Relaxed crystal structures

AlZr4N5 (P3m1), relaxed in r2SCAN:
{"group": "P3m1", "cell": {"a": 3.216, "c": 13.324}, "sites": [["Al", "1a", 0, 0, 0], ["N", "1a", 0, 0, 0.135], ["Zr", "1b", "1/3", "2/3", 0.2207], ["N", "1c", "2/3", "1/3", 0.3203], ["Zr", "1a", 0, 0, 0.4212], ["N", "1b", "1/3", "2/3", 0.5229], ["Zr", "1c", "2/3", "1/3", 0.6243], ["N", "1a", 0, 0, 0.72], ["Zr", "1b", "1/3", "2/3", 0.8172], ["N", "1c", "2/3", "1/3", 0.9438]]}

Li8AlN (P3m1), relaxed in r2SCAN:
{"group": "P3m1", "cell": {"a": 3.042, "c": 22.127}, "sites": [["Al", "1a", 0, 0, 0], ["Li", "1c", "2/3", "1/3", 0.1023], ["Li", "1b", "1/3", "2/3", 0.215], ["Li", "1a", 0, 0, 0.3282], ["Li", "1c", "2/3", "1/3", 0.4423], ["Li", "1b", "1/3", "2/3", 0.5563], ["Li", "1a", 0, 0, 0.6704], ["Li", "1c", "2/3", "1/3", 0.7835], ["Li", "1b", "1/3", "2/3", 0.9113], ["N", "1c", "2/3", "1/3", 0.9667]]}

Al5Zr19N24 (P3m1), relaxed in r2SCAN:
{"group": "P3m1", "cell": {"a": 3.217, "c": 63.155}, "sites": [["Al", "1a", 0, 0, 0], ["N", "1a", 0, 0, 0.0297], ["Zr", "1b", "1/3", "2/3", 0.0467], ["N", "1c", "2/3", "1/3", 0.0684], ["Zr", "1a", 0, 0, 0.0901], ["N", "1b", "1/3", "2/3", 0.111], ["Zr", "1c", "2/3", "1/3", 0.1319], ["N", "1a", 0, 0, 0.1531], ["Zr", "1b", "1/3", "2/3", 0.1742], ["N", "1c", "2/3", "1/3", 0.1953], ["Zr", "1a", 0, 0, 0.2164], ["N", "1b", "1/3", "2/3", 0.2375], ["Zr", "1c", "2/3", "1/3", 0.2585], ["N", "1a", 0, 0, 0.2796], ["Zr", "1b", "1/3", "2/3", 0.3007], ["N", "1c", "2/3", "1/3", 0.3218], ["Zr", "1a", 0, 0, 0.3429], ["N", "1b", "1/3", "2/3", 0.364], ["Zr", "1c", "2/3", "1/3", 0.385], ["N", "1a", 0, 0, 0.4062], ["Zr", "1b", "1/3", "2/3", 0.4273], ["N", "1c", "2/3", "1/3", 0.4484], ["Zr", "1a", 0, 0, 0.4694], ["N", "1b", "1/3", "2/3", 0.4906], ["Zr", "1c", "2/3", "1/3", 0.5117], ["N", "1a", 0, 0, 0.5327], ["Zr", "1b", "1/3", "2/3", 0.5538], ["N", "1c", "2/3", "1/3", 0.5749], ["Zr", "1a", 0, 0, 0.596], ["N", "1b", "1/3", "2/3", 0.617], ["Zr", "1c", "2/3", "1/3", 0.6381], ["N", "1a", 0, 0, 0.6592], ["Zr", "1b", "1/3", "2/3", 0.6804], ["N", "1c", "2/3", "1/3", 0.7014], ["Zr", "1a", 0, 0, 0.7223], ["N", "1b", "1/3", "2/3", 0.7437], ["Zr", "1c", "2/3", "1/3", 0.7651], ["N", "1a", 0, 0, 0.7852], ["Zr", "1b", "1/3", "2/3", 0.8062], ["N", "1c", "2/3", "1/3", 0.8345], ["Al", "1a", 0, 0, 0.8442], ["N", "1a", 0, 0, 0.8739], ["Al", "1c", "2/3", "1/3", 0.883], ["N", "1c", "2/3", "1/3", 0.9128], ["Al", "1a", 0, 0, 0.922], ["N", "1a", 0, 0, 0.9518], ["Al", "1c", "2/3", "1/3", 0.9611], ["N", "1c", "2/3", "1/3", 0.9908]]}

Li8AlN (P3m1), relaxed in r2SCAN:
{"group": "P3m1", "cell": {"a": 3.092, "c": 135.837}, "sites": [["Al", "1a", 0, 0, 0], ["Li", "1c", "2/3", "1/3", 0.017], ["Li", "1a", 0, 0, 0.0355], ["Li", "1b", "1/3", "2/3", 0.054], ["Li", "1c", "2/3", "1/3", 0.0724], ["Li", "1a", 0, 0, 0.091], ["Li", "1b", "1/3", "2/3", 0.1096], ["Li", "1c", "2/3", "1/3", 0.1282], ["Li", "1a", 0, 0, 0.1468], ["Li", "1b", "1/3", "2/3", 0.1654], ["Li", "1c", "2/3", "1/3", 0.184], ["Li", "1a", 0, 0, 0.2027], ["Li", "1b", "1/3", "2/3", 0.2212], ["Li", "1c", "2/3", "1/3", 0.2399], ["Li", "1a", 0, 0, 0.2585], ["Li", "1b", "1/3", "2/3", 0.2771], ["Li", "1c", "2/3", "1/3", 0.2957], ["Li", "1a", 0, 0, 0.3143], ["Li", "1b", "1/3", "2/3", 0.3329], ["Li", "1c", "2/3", "1/3", 0.3515], ["Li", "1a", 0, 0, 0.3701], ["Li", "1b", "1/3", "2/3", 0.3887], ["Li", "1c", "2/3", "1/3", 0.4073], ["Li", "1a", 0, 0, 0.4259], ["Li", "1b", "1/3", "2/3", 0.4444], ["Li", "1c", "2/3", "1/3", 0.463], ["Li", "1a", 0, 0, 0.4816], ["Li", "1b", "1/3", "2/3", 0.5002], ["Li", "1c", "2/3", "1/3", 0.5188], ["Li", "1a", 0, 0, 0.5374], ["Li", "1b", "1/3", "2/3", 0.556], ["Li", "1c", "2/3", "1/3", 0.5746], ["Li", "1a", 0, 0, 0.5931], ["Li", "1b", "1/3", "2/3", 0.6117], ["Li", "1c", "2/3", "1/3", 0.6303], ["Li", "1a", 0, 0, 0.6489], ["Li", "1b", "1/3", "2/3", 0.6675], ["Li", "1c", "2/3", "1/3", 0.6861], ["Li", "1a", 0, 0, 0.7046], ["Li", "1b", "1/3", "2/3", 0.7232], ["Li", "1c", "2/3", "1/3", 0.7418], ["Li", "1a", 0, 0, 0.7604], ["Li", "1b", "1/3", "2/3", 0.779], ["Li", "1c", "2/3", "1/3", 0.7976], ["Li", "1a", 0, 0, 0.8163], ["Li", "1b", "1/3", "2/3", 0.8349], ["Li", "1c", "2/3", "1/3", 0.8536], ["Li", "1a", 0, 0, 0.8723], ["Li", "1b", "1/3", "2/3", 0.8936], ["N", "1a", 0, 0, 0.903], ["Al", "1c", "2/3", "1/3", 0.9079], ["N", "1c", "2/3", "1/3", 0.9218], ["Al", "1a", 0, 0, 0.9262], ["N", "1a", 0, 0, 0.9402], ["Al", "1c", "2/3", "1/3", 0.9446], ["N", "1c", "2/3", "1/3", 0.9586], ["Al", "1a", 0, 0, 0.963], ["N", "1a", 0, 0, 0.9769], ["Al", "1c", "2/3", "1/3", 0.9813], ["N", "1c", "2/3", "1/3", 0.9953]]}
